Relaxed surfaces of SiN2Ba2BeO2 (Pmna)

Miller indices refer to the conventional cell with roughly a = 5.5 Å, b = 11.0 Å, c = 7.4 Å. A slab's termination, or an adsorbate's site, needn't be the most stable one. Unless it was free, the lattice is the bulk crystal's, which may come from another functional.

A (010) slab (8 Ba, 4 Be, 8 N, 8 O and 4 Si atoms), relaxed in r2SCAN+rVV10:
32
Lattice="5.5092 0 0 0 7.4067 0 0 0 25.8018" pbc="T T F"
Be 2.755 1.072 8.201
Be 0 2.631 8.201
O 1.377 1.852 8.326
O 4.132 1.852 8.326
O 0 4.157 8.518
O 2.755 6.953 8.518
Ba 2.755 4.217 8.831
Ba 0 6.893 8.831
Ba 2.755 0.454 11.066
Ba 0 3.249 11.066
N 1.377 5.555 11.733
N 4.132 5.555 11.733
N 0 0.636 11.761
N 2.755 3.067 11.761
Si 2.755 4.735 12.305
Si 0 6.375 12.305
Si 0 1.031 13.497
Si 2.755 2.672 13.497
N 2.755 4.339 14.041
N 0 6.771 14.041
N 1.377 1.852 14.068
N 4.132 1.852 14.068
Ba 0 4.157 14.736
Ba 2.755 6.953 14.736
Ba 0 0.513 16.971
Ba 2.755 3.19 16.971
O 2.755 0.454 17.284
O 0 3.25 17.284
O 1.377 5.555 17.476
O 4.132 5.555 17.476
Be 0 4.776 17.601
Be 2.755 6.334 17.601

A (010) slab (16 Ba, 8 Be, 16 N, 16 O and 8 Si atoms), relaxed in r2SCAN+rVV10 with the first 36 atoms held:
64
Lattice="5.5092 0 0 0 7.4067 0 0 0 36.771" pbc="T T F"
Si 2.755 4.745 12.315
Si 0 6.365 12.315
Si 0 1.042 13.487
Si 2.755 2.661 13.487
N 2.755 4.339 14.037
N 0 6.771 14.037
N 1.377 1.852 14.085
N 4.132 1.852 14.085
Ba 0 4.193 14.82
Ba 2.755 6.917 14.82
Ba 0 0.5 16.749
Ba 2.755 3.203 16.749
O 2.755 0.548 17.251
O 0 3.155 17.251
O 1.377 5.555 17.493
O 4.132 5.555 17.493
Be 0 4.719 17.902
Be 2.755 6.391 17.902
Be 2.755 1.015 18.869
Be 0 2.688 18.869
O 1.377 1.852 19.278
O 4.132 1.852 19.278
O 0 4.251 19.519
O 2.755 6.859 19.519
Ba 2.755 4.204 20.022
Ba 0 6.906 20.022
Ba 2.755 0.489 21.951
Ba 0 3.214 21.951
N 0 0.636 22.734
N 2.755 3.068 22.734
N 1.377 5.555 22.686
N 4.132 5.555 22.686
Si 2.755 4.745 23.284
Si 0 6.365 23.284
Si 0 1.042 24.456
Si 2.755 2.661 24.456
Be 2.755 1.074 8.219
Be 0 2.63 8.219
O 1.377 1.852 8.349
O 4.132 1.852 8.349
O 0 4.157 8.527
O 2.755 6.953 8.527
Ba 2.755 4.219 8.84
Ba 0 6.891 8.84
Ba 2.755 0.451 11.074
Ba 0 3.252 11.074
N 1.377 5.555 11.734
N 4.132 5.555 11.734
N 0 0.634 11.765
N 2.755 3.07 11.765
N 1.377 1.852 25.037
N 4.132 1.852 25.037
N 2.755 4.337 25.006
N 0 6.773 25.006
Ba 0 4.154 25.697
Ba 2.755 6.956 25.697
Ba 0 0.515 27.931
Ba 2.755 3.188 27.931
O 2.755 0.453 28.244
O 0 3.25 28.244
O 1.377 5.555 28.422
O 4.132 5.555 28.422
Be 0 4.777 28.552
Be 2.755 6.333 28.552
